Relaxed point defects in CsK2Au3Sb2 (R-3m)

Each is one defect in a periodic cell, named by the atoms that it adds and removes. Nearby atoms may have rearranged, and its site needn't be the most stable one. Unless it was free, the lattice is the bulk crystal's, which may come from another functional.

One interstitial Li atom (Au18Cs6K12LiSb12, atomic moments summing to 0.4 μB), relaxed in r2SCAN+rVV10:
49
Lattice="-3.1471 -9.085 7.2478 -9.4414 1.817 7.2478 -9.4414 -1.817 -7.2478" pbc="T T T"
Au -9.414 -3.59 -3.661
K -12.565 -3.58 -1.923
K -6.306 -3.558 -1.818
Sb -12.55 -7.27 -1.728
Sb -9.437 -1.783 -1.705
Sb -15.737 -1.723 -1.697
Cs -9.484 -5.417 -0.009
Cs -12.596 -0.035 0.007
Sb -9.418 -9.067 1.619
Sb -12.738 -3.699 1.627
Sb -6.359 -3.602 1.721
K -12.525 -7.314 1.828
K -9.547 -1.855 1.81
K -3.15 -1.77 1.861
K -15.734 -1.739 1.877
Li -15.192 -5.188 2.632
Au -8.088 -4.578 3.469
Au -4.652 -4.558 3.517
Au -6.306 -1.633 3.49
Au -11.128 0.776 3.484
Au -14.14 -9.962 3.577
Au -7.886 -9.974 3.62
Au -17.303 -9.927 3.595
Au -10.986 -9.946 3.61
Au -9.467 -7.282 3.609
Au -11.061 -4.574 3.561
Au -12.618 -1.768 3.551
Au -17.416 -4.43 3.749
Au -15.766 -7.412 3.775
Au -13.75 -4.18 4.361
K -6.293 -7.287 5.305
K -9.52 -1.792 5.282
K -18.904 -7.242 5.353
K -12.614 -7.249 5.364
Sb -15.772 -5.46 5.584
Sb -9.518 -5.466 5.576
Sb -12.618 0.006 5.591
Cs -6.339 -3.616 6.649
Cs -9.466 -9.051 7.226
Cs -12.542 -3.58 7.484
Sb -12.651 -7.297 8.883
Sb -6.276 -7.194 8.865
Sb -9.382 -1.793 8.872
K -15.768 -5.446 9.109
K -9.421 -5.435 9.114
Au -11.048 -8.15 10.827
Au -12.589 -5.481 10.829
Au -10.982 -2.715 10.827
Cs -12.596 -7.258 14.443

One interstitial P atom (Au18Cs6K12PSb12, charge -3), loosely relaxed in r2SCAN+rVV10:
49
Lattice="-3.1471 -9.085 7.2478 -9.4414 1.817 7.2478 -9.4414 -1.817 -7.2478" pbc="T T T"
Au -7.985 -0.975 -3.672
Au -10.968 -0.908 -3.586
Au -9.216 -3.595 -3.492
Au -10.828 -6.189 -3.387
K -6.305 -3.605 -1.938
K -12.496 -3.679 -1.794
Sb -15.633 -1.788 -1.684
Sb -12.586 -7.273 -1.56
Sb -9.513 -1.759 -1.488
Cs -9.406 -5.417 0.032
Cs -15.852 -5.347 0.108
Cs -18.849 -0.139 0.068
Sb -9.523 -9.027 1.662
Sb -6.232 -3.633 1.665
Sb -12.59 -3.693 1.795
P -17.728 -2.922 1.831
K -15.195 -1.478 1.792
K -12.59 -7.259 1.876
K -9.403 -1.811 1.929
K -3.166 -1.753 1.946
Au -14.413 -4.716 3.509
Au -9.377 -7.205 3.601
Au -7.808 -4.549 3.613
Au -6.213 -1.825 3.647
Au -17.154 -9.928 3.662
Au -7.902 -9.821 3.681
Au -15.696 -7.364 3.658
Au -10.918 -4.554 3.651
Au -4.643 -4.546 3.665
Au -12.454 -1.784 3.654
Au -17.248 -4.301 3.754
K -12.548 -7.278 5.314
K -9.343 -1.779 5.337
K -18.991 -7.221 5.418
K -6.228 -7.208 5.396
Sb -9.352 -5.449 5.621
Sb -12.606 0.062 5.573
Sb -15.929 -5.658 5.684
Cs -12.912 -3.828 6.844
Cs -9.424 -9.071 7.236
Cs -15.659 -9.059 7.267
Sb -10.357 -2.336 8.464
Sb -6.163 -7.268 8.83
Sb -12.55 -7.215 8.936
K -9.361 -5.491 9.227
K -15.737 -5.447 9.167
Au -14.122 -8.136 10.894
Au -10.961 -8.149 10.886
Au -12.639 -5.433 10.958

One interstitial P atom (Au18Cs6K12PSb12, charge -1), loosely relaxed in r2SCAN+rVV10:
49
Lattice="-3.1471 -9.085 7.2478 -9.4414 1.817 7.2478 -9.4414 -1.817 -7.2478" pbc="T T T"
Au -9.57 -3.564 -3.784
Au -11.097 -0.94 -3.729
K -12.594 -3.659 -1.964
K -6.315 -2.893 -1.803
Sb -12.615 -7.258 -1.672
Sb -9.56 -1.811 -1.734
Sb -15.731 -1.839 -1.637
Cs -9.231 -5.531 -0.253
Cs -15.721 -5.374 0.078
Cs -12.581 -0.281 0.112
Sb -12.298 -3.659 1.517
Sb -6.304 -3.614 1.644
Sb -9.481 -9.042 1.676
K -9.338 -1.784 1.806
K -3.218 -1.803 1.792
K -12.633 -7.213 1.867
K -15.734 -1.718 1.922
Au -17.293 -4.181 3.411
Au -14.04 -4.199 3.438
Au -11.199 -9.91 3.507
Au -1.691 -4.536 3.537
Au -12.422 -1.754 3.487
Au -9.42 -7.234 3.637
Au -10.898 -4.563 3.575
Au -4.747 -4.504 3.628
Au -6.295 -1.807 3.618
Au -4.783 0.865 3.566
Au -7.833 -4.492 3.657
Au -15.838 -7.494 3.77
P -15.668 -4.013 5.089
K -12.574 -7.236 5.312
K -9.437 -1.799 5.3
K -19.004 -7.322 5.378
K -6.281 -7.229 5.369
Sb -12.511 0.048 5.499
Sb -9.4 -5.416 5.613
Sb -15.798 -6.271 6.067
Cs -12.764 -3.696 7.062
Cs -3.162 -9.063 7.237
Cs -9.462 -8.957 7.262
Sb -6.369 -7.242 8.839
Sb -9.651 -1.816 8.779
Sb -12.509 -7.24 8.875
K -9.433 -5.343 9.164
K -15.709 -5.402 9.252
Au -17.202 -8.083 10.768
Au -14.081 -8.142 10.813
Au -10.968 -8.167 10.851
Au -12.58 -5.451 10.865

One interstitial P atom (Au18Cs6K12PSb12, charge +1), loosely relaxed in r2SCAN+rVV10:
49
Lattice="-3.1471 -9.085 7.2478 -9.4414 1.817 7.2478 -9.4414 -1.817 -7.2478" pbc="T T T"
Au -11.012 -6.273 -3.502
Au -9.425 -3.753 -3.378
P -9.499 -1.363 -2.973
K -12.676 -3.654 -1.825
K -6.223 -3.634 -1.831
Sb -12.558 -7.323 -1.629
Sb -15.761 -1.827 -1.615
Sb -9.477 -2.512 -0.87
Cs -12.43 -0.124 -0.14
Cs -6.455 -0.136 -0.13
Cs -12.571 -10.84 0.044
Cs -9.4 -5.755 0.166
Sb -8.973 -9.054 1.513
Sb -6.263 -3.656 1.731
Sb -12.576 -3.646 1.702
K -12.624 -7.214 1.859
K -15.648 -1.805 1.913
K -3.218 -1.738 1.922
K -9.412 -1.833 2.291
Au -10.764 -9.724 3.26
Au -14.508 -9.648 3.263
Au -15.918 -7.119 3.477
Au -9.3 -7.277 3.587
Au -7.84 -4.631 3.637
Au -13.99 0.858 3.626
Au -11.013 -4.581 3.65
Au -17.33 -4.508 3.711
Au -14.152 -4.542 3.652
Au -4.666 -4.549 3.659
Au -12.556 -1.866 3.704
Au -6.291 -1.862 3.707
Au -10.976 0.907 3.693
Au -7.892 0.92 3.678
K -18.865 -7.31 5.323
K -6.265 -7.298 5.314
K -12.58 -7.245 5.342
K -9.423 -1.844 5.526
Sb -15.72 -5.483 5.6
Sb -9.45 -5.504 5.587
Sb -12.523 -0.025 5.662
Cs -12.593 -3.624 7.239
Cs -6.285 -3.591 7.214
Sb -6.802 -7.085 8.712
Sb -12.596 -7.327 8.922
Sb -9.45 -1.721 9.008
K -15.53 -5.393 9.122
K -9.686 -5.313 9.105
Au -8.056 -8.179 10.805
Au -12.565 -5.476 10.878

One interstitial P atom (Au18Cs6K12PSb12, charge -2, atomic moments summing to 0.4 μB), loosely relaxed in r2SCAN+rVV10:
49
Lattice="-3.1471 -9.085 7.2478 -9.4414 1.817 7.2478 -9.4414 -1.817 -7.2478" pbc="T T T"
Au -9.167 -3.372 -3.555
Au -14.06 -0.945 -3.645
K -6.272 -3.565 -1.895
K -12.491 -3.662 -1.842
Sb -15.658 -1.8 -1.691
Sb -12.662 -7.269 -1.542
Sb -9.441 -1.698 -1.476
Cs -9.412 -5.405 -0.041
Cs -18.847 -0.082 0.025
Cs -6.263 0.002 0.044
Cs -15.879 -5.326 0.189
Sb -9.455 -8.986 1.615
Sb -12.526 -3.692 1.724
Sb -6.281 -3.633 1.656
K -15.142 -1.46 1.812
K -12.562 -7.266 1.906
P -17.759 -2.799 1.876
K -9.421 -1.812 1.942
K -3.117 -1.832 1.914
Au -15.678 -7.374 3.634
Au -9.407 -7.217 3.628
Au -14.231 -4.68 3.584
Au -1.686 -4.653 3.648
Au -7.835 -4.55 3.634
Au -6.225 -1.841 3.641
Au -14.054 -9.977 3.671
Au -10.94 -9.857 3.748
Au -7.907 -9.819 3.701
Au -10.928 -4.554 3.665
Au -4.768 -4.562 3.694
Au -17.145 -4.186 3.702
Au -12.451 -1.873 3.7
K -9.373 -1.791 5.344
K -18.989 -7.233 5.367
K -12.545 -7.223 5.365
K -6.275 -7.238 5.407
Sb -15.901 -5.598 5.586
Sb -9.37 -5.46 5.636
Sb -12.619 0.017 5.578
Cs -12.92 -3.84 6.985
Cs -15.666 -9.037 7.194
Sb -10.237 -2.415 8.482
Sb -6.169 -7.332 8.878
Sb -12.596 -7.238 8.952
K -15.763 -5.444 9.143
K -9.363 -5.636 9.182
Au -14.192 -8.164 10.877
Au -11.004 -8.162 10.898
Au -12.677 -5.45 10.954

One interstitial P atom (Au18Cs6K12PSb12, atomic moments summing to 0.5 μB), loosely relaxed in r2SCAN+rVV10:
49
Lattice="-3.1471 -9.085 7.2478 -9.4414 1.817 7.2478 -9.4414 -1.817 -7.2478" pbc="T T T"
Au -9.495 -3.571 -3.724
K -12.601 -3.625 -1.97
K -6.297 -2.891 -1.807
Sb -12.621 -7.242 -1.69
Sb -15.758 -1.796 -1.688
Sb -9.526 -1.766 -1.735
Cs -9.306 -5.471 -0.172
Cs -15.722 -5.39 -0.006
Cs -12.571 -0.346 0.152
Sb -12.414 -3.715 1.561
Sb -6.308 -3.591 1.636
Sb -9.441 -9.037 1.659
K -12.608 -7.254 1.825
K -9.391 -1.791 1.827
K -3.177 -1.819 1.8
K -15.736 -1.71 1.881
K -6.283 -7.182 1.996
Au -14.185 -4.276 3.42
Au -14.21 -10.019 3.509
Au -11.145 -9.899 3.507
Au -17.175 -4.248 3.47
Au -12.468 -1.831 3.541
Au -4.785 0.88 3.545
Au -9.421 -7.228 3.622
Au -10.93 -4.548 3.591
Au -7.844 -4.475 3.64
Au -4.747 -4.493 3.608
Au -1.642 -4.526 3.568
Au -6.301 -1.789 3.598
Au -15.793 -7.489 3.724
K -19.076 -7.328 5.337
K -12.576 -7.216 5.268
P -15.619 -4.03 5.26
K -9.42 -1.802 5.324
K -6.284 -7.238 5.354
Sb -12.492 0.027 5.488
Sb -9.402 -5.415 5.593
Sb -15.89 -6.311 6.034
Cs -12.662 -3.621 7.145
Cs -3.162 -9.07 7.239
Cs -9.472 -8.952 7.281
Sb -6.349 -7.258 8.83
Sb -12.571 -7.201 8.834
Sb -9.524 -1.828 8.864
K -9.435 -5.373 9.137
Au -11.036 -8.155 10.823
Au -17.177 -8.096 10.755
Au -14.089 -8.132 10.801
Au -12.611 -5.398 10.81
